Relaxed crystal structures

Nd4Bi3Te (I4/mmm), relaxed in r2SCAN+rVV10:
{"group": "I4/mmm", "cell": {"a": 6.437, "c": 12.869}, "sites": [["Nd", "4c", 0, 0.5, 0], ["Nd", "4e", 0, 0, 0.2483], ["Bi", "2a", 0, 0, 0], ["Bi", "4d", 0, 0.5, 0.25], ["Te", "2b", 0, 0, 0.5]]}

La2YO3 (P-3m1), relaxed in r2SCAN+rVV10:
{"group": "P-3m1", "cell": {"a": 3.5, "c": 8.933}, "sites": [["La", "2d", "1/3", "2/3", 0.3293], ["Y", "1a", 0, 0, 0], ["O", "1b", 0, 0, 0.5], ["O", "2d", "1/3", "2/3", 0.868]]}

La2YO3 (P-3m1), relaxed in r2SCAN:
{"group": "P-3m1", "cell": {"a": 3.512, "c": 8.968}, "sites": [["La", "2d", "1/3", "2/3", 0.3295], ["Y", "1a", 0, 0, 0], ["O", "1b", 0, 0, 0.5], ["O", "2d", "1/3", "2/3", 0.8687]]}

Sc5SbTe4 (I4/m), relaxed in r2SCAN+rVV10:
{"group": "I4/m", "cell": {"a": 9.273, "c": 5.858}, "sites": [["Sc", "2a", 0, 0, 0], ["Sc", "8h", 0.2092, 0.4001, 0], ["Sb", "2b", 0, 0, 0.5], ["Te", "8h", 0.0968, 0.6976, 0]]}

Sc5SbTe4 (R-3m), relaxed in r2SCAN+rVV10:
{"group": "R-3m", "cell": {"a": 4.137, "c": 51.233}, "sites": [["Sc", "3b", 0, 0, 0.5], ["Sc", "6c", 0, 0, 0.4332], ["Sc", "6c", 0, 0, 0.3646], ["Sb", "3a", 0, 0, 0], ["Te", "6c", 0, 0, 0.1334], ["Te", "6c", 0, 0, 0.267]]}

Sc6As2S (C2/m), relaxed in r2SCAN+rVV10:
{"group": "C2/m", "cell": {"a": 11.197, "b": 3.743, "c": 8.646, "beta": 90.46}, "sites": [["Sc", "4i", 0.065, 0, 0.2761], ["Sc", "4i", 0.3573, 0, 0.0584], ["Sc", "4i", 0.3573, 0, 0.4477], ["As", "4i", 0.2513, 0, 0.7505], ["S", "2a", 0, 0, 0]]}

Sc6As2S (P-62m), relaxed in r2SCAN+rVV10:
{"group": "P-62m", "cell": {"a": 7.25, "c": 3.743}, "sites": [["Sc", "3f", 0.599, 0, 0], ["Sc", "3g", 0.253, 0, 0.5], ["As", "2d", "1/3", "2/3", 0.5], ["S", "1a", 0, 0, 0]]}

Ho6P5 (C2/m), relaxed in r2SCAN+rVV10:
{"group": "C2/m", "cell": {"a": 6.829, "b": 11.807, "c": 6.831, "beta": 109.45}, "sites": [["Ho", "4i", 0.2448, 0, 0.7549], ["Ho", "8j", 0.2458, 0.1698, 0.2478], ["P", "2a", 0, 0, 0], ["P", "4g", 0, 0.3337, 0], ["P", "4h", 0, 0.1668, 0.5]]}

HoP (Fm-3m), relaxed in r2SCAN+rVV10:
{"group": "Fm-3m", "cell": {"a": 5.614}, "sites": [["Ho", "4a", 0, 0, 0], ["P", "4b", 0.5, 0.5, 0.5]]}
